Relaxed structures: amorphous Si oxynitride with 46% N

A learned potential made each cell by melting and quenching, and DFT then relaxed it at 0 K.

A cell of the glass, with its volume free (N28O32Si37), relaxed in r2SCAN+rVV10:
97
Lattice="10.6639 0 0 0 10.6639 0 0 0 10.6639" pbc="T T T"
N 0.708 0.784 0.058
N 6 3.638 0.068
Si 7.475 2.852 0.238
Si 5.43 5.261 0.163
N 2.826 2.586 0.449
Si 2.451 4.317 0.365
Si 2.739 8.862 0.452
Si 10.522 10 0.541
N 3.373 10.53 0.642
Si 4.51 2.998 0.735
Si 6.654 8.04 0.727
Si 2.154 1.076 0.925
N 4.006 4.69 0.91
O 5.845 9.458 1.035
O 1.251 4.786 1.338
N 6.214 6.393 1.251
Si 4.851 0.001 1.549
N 5.212 1.716 1.64
O 8.01 8.243 1.6
O 7.775 2.647 1.847
N 3.109 8.373 2.051
N 9.904 10.233 2.129
N 1.775 0.44 2.598
Si 6.406 2.443 2.738
Si 6.895 5.686 2.658
O 8.512 5.599 2.763
Si 8.723 9.094 2.766
Si 1.457 4.891 2.968
O 6.132 4.142 3.12
Si 2.839 9.827 3.09
O 2.704 5.907 3.232
Si 0.151 0.498 3.29
N 4.553 10.255 3.26
Si 3.057 7.436 3.533
N 1.631 3.379 3.649
N 9.737 7.968 3.617
O 0.25 5.682 3.656
Si 9.474 6.306 3.919
N 7.625 9.861 3.866
N 6.234 1.539 4.096
O 6.544 6.258 4.124
N 2.008 8.743 4.187
Si 5.99 10.538 4.271
Si 0.437 2.646 4.515
O 4.339 7.517 4.543
Si 0.359 8.664 4.584
N 10.379 10.263 4.75
Si 6.101 4.86 4.915
O 9.781 3.444 5.006
Si 8.718 10.078 5.229
O 7.315 3.935 5.422
N 9.067 6.005 5.612
O 0.987 1.906 5.86
Si 8.794 4.33 5.935
N 4.897 5.106 5.941
O 0.314 7.755 5.944
N 5.68 10.189 5.934
O 2.647 6.486 5.974
Si 4.284 6.634 5.979
O 8.154 0.686 6.077
O 8.545 8.708 6.08
O 3.506 1.4 6.309
Si 1.413 6.955 6.826
Si 8.822 7.275 6.816
Si 2.204 2.153 6.883
Si 6.898 0.197 7.016
Si 4.544 0.356 6.96
O 2.363 3.728 7.21
O 7.349 6.79 7.418
O 8.886 3.97 7.507
O 0.684 5.667 7.468
N 4.714 7.508 7.481
O 5.77 1.187 7.718
O 3.742 10.003 7.944
N 1.898 7.944 8.088
O 1.811 1.559 8.335
Si 1.474 4.532 8.299
Si 3.53 8.425 8.326
O 0.426 10.102 8.308
N 7.657 10.104 8.307
Si 6.103 7.014 8.445
N 9.621 7.815 8.379
N 9.598 1.57 8.761
Si 9.464 3.265 8.833
Si 0.522 8.582 8.893
Si 0.509 0.901 8.998
O 0.325 3.704 9.061
Si 8.346 8.747 9.131
O 5.463 5.812 9.32
Si 8.421 0.5 9.399
O 2.356 5.019 9.555
N 6.944 7.915 9.708
O 3.695 8.22 9.955
O 8.617 3.71 10.143
N 9.13 9.826 10.239
O 7.385 1.368 10.268
N 1.012 8.765 10.627

A cell of the glass, with its volume free (N28O32Si37), relaxed in r2SCAN+rVV10:
97
Lattice="10.4377 0 0 0 10.4377 0 0 0 10.4377" pbc="T T T"
Si 1.26 0.11 0.1
N 2.661 1.126 0.131
N 6.646 7.017 0.317
Si 7.674 8.421 0.402
Si 3.4 4.392 0.498
N 4.815 5.363 0.535
Si 1.051 5.836 0.615
N 7.829 1.638 0.743
O 6.66 9.665 0.684
Si 7.684 3.417 0.93
O 5.293 1.564 0.957
O 0.722 7.359 0.993
O 9.229 3.775 1.301
Si 6.581 0.657 1.43
Si 3.708 1.649 1.377
Si 6.023 5.969 1.6
O 8.793 8.442 1.588
N 0.946 9.892 1.694
N 3.2 3.271 1.805
O 1.429 5.001 1.978
Si 10.37 8.363 1.955
N 6.761 4.412 2.076
N 3.127 8.109 2.054
Si 2.544 9.583 2.519
N 3.66 0.565 2.653
N 0.614 2.434 2.87
Si 9.588 3.4 2.856
Si 1.897 3.634 2.878
N 5.594 6.855 3.004
N 6.503 0.454 3.222
O 9.32 0.287 3.311
Si 3.975 7.524 3.313
O 10.273 7.624 3.426
Si 0.499 0.692 3.526
N 8.126 2.688 3.53
O 9.906 4.887 3.47
Si 6.656 3.63 3.615
Si 4.885 1.037 3.845
O 5.343 2.646 3.866
Si 7.984 0.995 3.979
N 1.677 9.868 3.995
Si 10.207 6.263 4.279
O 2.272 4.021 4.447
N 3.775 6.189 4.514
O 4.022 8.708 4.488
Si 5.461 6.192 4.601
N 6.486 4.835 4.844
O 0.446 1.159 5.084
Si 2.912 9.748 5.136
O 1.136 6.18 5.169
N 4.004 0.688 5.29
Si 2.561 5.395 5.367
N 9.029 6.046 5.522
O 9.52 3.293 5.682
N 8.195 0.97 5.753
Si 7.394 5.795 5.918
N 6.271 7.095 5.91
Si 9.757 1.699 6.018
Si 9.517 4.694 6.417
O 8.045 8.846 6.839
Si 4.176 0.23 6.927
Si 6.455 8.51 6.932
N 2.801 9.486 6.86
O 2.974 5.34 7.003
N 5.848 10.16 7
Si 7.193 0.84 7.173
O 7.932 4.711 7.224
O 0.147 1.721 7.391
O 6.742 2.412 7.545
O 0.022 9.232 7.524
N 0.206 4.646 7.628
Si 1.566 8.851 7.945
O 3.778 1.343 8.007
O 9.215 6.906 8.042
Si 9.087 8.531 8.029
N 1.424 7.134 8.203
Si 0.221 3.051 8.323
Si 7.664 3.48 8.388
O 6.268 8.003 8.444
O 8.082 0.522 8.531
O 5.618 5.442 8.471
Si 0.079 6.112 8.539
Si 2.799 6.174 8.483
O 1.645 2.868 8.987
N 9.121 2.887 9.033
O 3.967 7.216 8.951
Si 3.054 2.11 9.207
Si 5.538 6.882 9.348
O 1.732 9.491 9.419
O 8.646 8.76 9.572
N 4.081 3.352 9.683
Si 5.412 4.356 9.676
Si 8.807 1.336 9.778
N 6.99 3.889 9.87
N 2.337 5.382 10.018
O 10.281 0.768 10.097
O 10.216 5.575 10.051

A cell of the glass, with its volume free (N28O32Si37), relaxed in r2SCAN+rVV10:
97
Lattice="10.4523 0 0 0 10.4523 0 0 0 10.4523" pbc="T T T"
Si 9.093 7.679 0.036
Si 9.395 4.913 0.102
N 5.289 5.878 0.325
Si 8.024 10.391 0.368
Si 1.199 0.462 0.527
O 5.551 3.015 0.486
O 0.26 4.002 0.524
O 3.271 4.157 0.525
N 7.526 7.308 0.51
O 6.448 10.06 0.521
N 1.631 9.337 0.828
O 10.193 7.65 1.252
O 1.182 1.703 1.483
N 8.511 5.169 1.504
O 4.568 8.527 1.493
Si 4.809 6.849 1.666
Si 0.595 3.218 1.907
Si 5.571 9.817 1.902
Si 5.55 2.479 2.038
O 8.463 10.279 1.971
O 5.03 0.918 2.136
Si 3.249 4.391 2.127
Si 0.78 8.515 2.088
N 3.459 6.054 2.396
Si 7.676 6.453 2.359
O 7.096 2.756 2.472
O 1.825 3.899 2.709
Si 8.227 3.934 2.676
O 4.44 3.468 2.776
N 6.011 6.752 2.821
O 0.279 9.786 2.926
N 9.736 3.131 2.961
O 8.488 7.741 3.065
O 1.505 7.619 3.17
Si 8.089 9.311 3.302
N 6.364 9.333 3.403
N 7.784 5.165 3.72
Si 2.822 6.876 3.725
Si 5.711 7.826 4.126
N 3.959 7.974 4.371
Si 0.171 10.128 4.505
Si 9.959 2.803 4.634
O 3.042 1.869 4.698
N 0.369 1.357 4.752
N 8.961 9.714 4.81
O 5.68 2.363 4.851
O 2.241 5.932 4.885
O 8.451 2.762 5.207
Si 7.167 5.482 5.192
N 1.808 9.798 5.255
Si 1.87 1.071 5.471
Si 4.212 2.684 5.497
N 0.319 4.076 5.544
N 6.485 7.08 5.482
Si 3.373 9.052 5.581
O 4.512 10.212 5.626
Si 7.02 2.588 6.009
Si 1.871 4.857 6.006
N 6.327 4.344 6.091
N 7.03 0.758 6.308
N 3.236 3.941 6.338
N 8.581 5.995 6.284
Si 8.25 10.04 6.378
Si 9.974 5.204 6.515
Si 5.406 0.544 6.759
O 1.682 1.388 7.031
Si 7.4 7.104 6.962
N 4.515 1.964 7.054
O 3.603 8.344 7.071
O 7.806 8.648 7.198
N 0.939 5.712 7.327
O 9.539 10.448 7.354
N 7.337 2.958 7.757
Si 6.394 4.448 7.802
Si 3.699 3.221 7.861
O 5.399 10.122 8.096
O 10.048 2.68 8.267
N 6.888 6.077 8.299
Si 1.073 2.004 8.375
Si 4.44 8.886 8.382
N 4.857 4.192 8.645
N 0.76 8.472 8.575
Si 0.785 6.719 8.73
Si 10.164 9.805 8.713
O 2.348 2.947 8.798
Si 8.494 2.582 8.916
O 5.372 7.89 9.161
N 0.754 0.647 9.399
O 3.298 9.416 9.392
N 9.801 6.313 9.588
O 2.143 6.882 9.73
O 8.404 3.929 9.775
Si 6.374 6.792 9.803
Si 2.027 8.532 9.767
N 9.031 9.312 9.9
O 8.325 1.336 9.993
Si 4.762 4.318 10.327
